Relaxed structures from a DFT study of gaseous Cu(nacnac)(CO); name: carbonyl(N,N'-dimethyl-2,4-pentanediiminato)copper

They can include metastable forms and fragments. An ion may have rearranged or come apart. Learned potentials proposed many of the starting structures.

The neutral form of Cu(nacnac)(CO) (8 C, 1 Cu, 13 H, 2 N and 1 O atoms, singlet), relaxed in ωB97X-D3(BJ):
25
pbc="F F F"
Cu -0.306 0.22 -1.742
C 2.696 0.168 1.287
C 1.376 0.103 0.542
N 1.362 0.295 -0.767
C 2.625 0.562 -1.445
C 0.232 -0.165 1.325
C -1.119 -0.288 0.931
C -2.114 -0.585 2.036
N -1.552 -0.161 -0.314
C -2.979 -0.314 -0.572
H 3.402 -0.584 0.901
H 3.172 1.153 1.157
H 2.555 -0.008 2.36
H 2.439 0.695 -2.519
H 3.347 -0.267 -1.334
H 3.116 1.481 -1.077
H 0.419 -0.298 2.391
H -2.645 -1.53 1.843
H -2.878 0.206 2.099
H -1.615 -0.661 3.01
H -3.589 0.433 -0.033
H -3.169 -0.182 -1.646
H -3.354 -1.314 -0.29
C -0.615 0.449 -3.516
O -0.807 0.594 -4.627

The cation of Cu(nacnac)(CO) (8 C, 1 Cu, 13 H, 2 N and 1 O atoms, charge +1, doublet), relaxed in ωB97X-D3(BJ):
25
pbc="F F F"
Cu -0.314 0.224 -1.79
C 2.72 0.178 1.305
C 1.42 0.114 0.54
N 1.382 0.287 -0.75
C 2.638 0.546 -1.453
C 0.227 -0.15 1.312
C -1.163 -0.289 0.942
C -2.134 -0.579 2.061
N -1.564 -0.172 -0.292
C -2.988 -0.33 -0.578
H 3.423 -0.585 0.936
H 3.201 1.158 1.168
H 2.568 0.015 2.379
H 2.443 0.66 -2.526
H 3.348 -0.284 -1.31
H 3.113 1.468 -1.081
H 0.412 -0.271 2.381
H -2.656 -1.532 1.882
H -2.903 0.206 2.119
H -1.629 -0.641 3.032
H -3.584 0.424 -0.038
H -3.164 -0.212 -1.653
H -3.343 -1.327 -0.269
C -0.631 0.471 -3.608
O -0.821 0.622 -4.709

The anion of Cu(nacnac)(CO) (8 C, 1 Cu, 13 H, 2 N and 1 O atoms, charge -1, doublet), relaxed in ωB97X-D3(BJ):
25
pbc="F F F"
Cu -0.319 0.24 -1.833
C 2.708 0.15 1.309
C 1.383 0.093 0.56
N 1.363 0.287 -0.737
C 2.612 0.552 -1.429
C 0.237 -0.176 1.355
C -1.12 -0.289 0.947
C -2.12 -0.588 2.057
N -1.541 -0.156 -0.287
C -2.959 -0.299 -0.567
H 3.413 -0.604 0.921
H 3.19 1.134 1.184
H 2.565 -0.03 2.383
H 2.401 0.686 -2.498
H 3.339 -0.279 -1.334
H 3.115 1.472 -1.069
H 0.423 -0.314 2.422
H -2.655 -1.531 1.861
H -2.882 0.206 2.124
H -1.619 -0.671 3.031
H -3.578 0.45 -0.033
H -3.122 -0.157 -1.643
H -3.35 -1.301 -0.299
C -0.639 0.487 -3.627
O -0.847 0.636 -4.796

The neutral form of Cu(nacnac) (7 C, 1 Cu, 13 H and 2 N atoms, singlet), relaxed in ωB97X-D3(BJ):
23
pbc="F F F"
Cu -1.601 0.675 0.838
C 0.771 -2.63 0.52
C 0.094 -1.273 0.445
N -1.022 -1.087 1.142
C -1.564 -2.168 1.947
C 0.736 -0.31 -0.384
C 0.455 1.042 -0.73
C 1.444 1.697 -1.677
N -0.578 1.762 -0.303
C -0.737 3.137 -0.746
H 1.678 -2.66 -0.095
H 1.048 -2.87 1.559
H 0.091 -3.425 0.175
H -1.826 -3.054 1.341
H -2.48 -1.824 2.445
H -0.862 -2.499 2.734
H 1.642 -0.691 -0.858
H 2.249 1.006 -1.957
H 0.94 2.033 -2.597
H 1.897 2.588 -1.214
H -0.849 3.216 -1.842
H -1.641 3.561 -0.289
H 0.115 3.775 -0.451

The cation of Cu(nacnac) (7 C, 1 Cu, 13 H and 2 N atoms, charge +1, doublet), relaxed in ωB97X-D3(BJ):
23
pbc="F F F"
Cu -1.684 0.71 0.887
C 0.778 -2.657 0.522
C 0.1 -1.31 0.452
N -0.998 -1.08 1.122
C -1.572 -2.143 1.942
C 0.74 -0.312 -0.389
C 0.47 1.07 -0.752
C 1.456 1.716 -1.695
N -0.559 1.737 -0.302
C -0.752 3.122 -0.721
H 1.686 -2.691 -0.092
H 1.054 -2.897 1.561
H 0.097 -3.45 0.175
H -1.823 -3.021 1.326
H -2.484 -1.78 2.428
H -0.86 -2.465 2.719
H 1.646 -0.694 -0.865
H 2.259 1.027 -1.983
H 0.947 2.056 -2.611
H 1.912 2.603 -1.228
H -0.865 3.187 -1.816
H -1.655 3.527 -0.249
H 0.109 3.744 -0.43
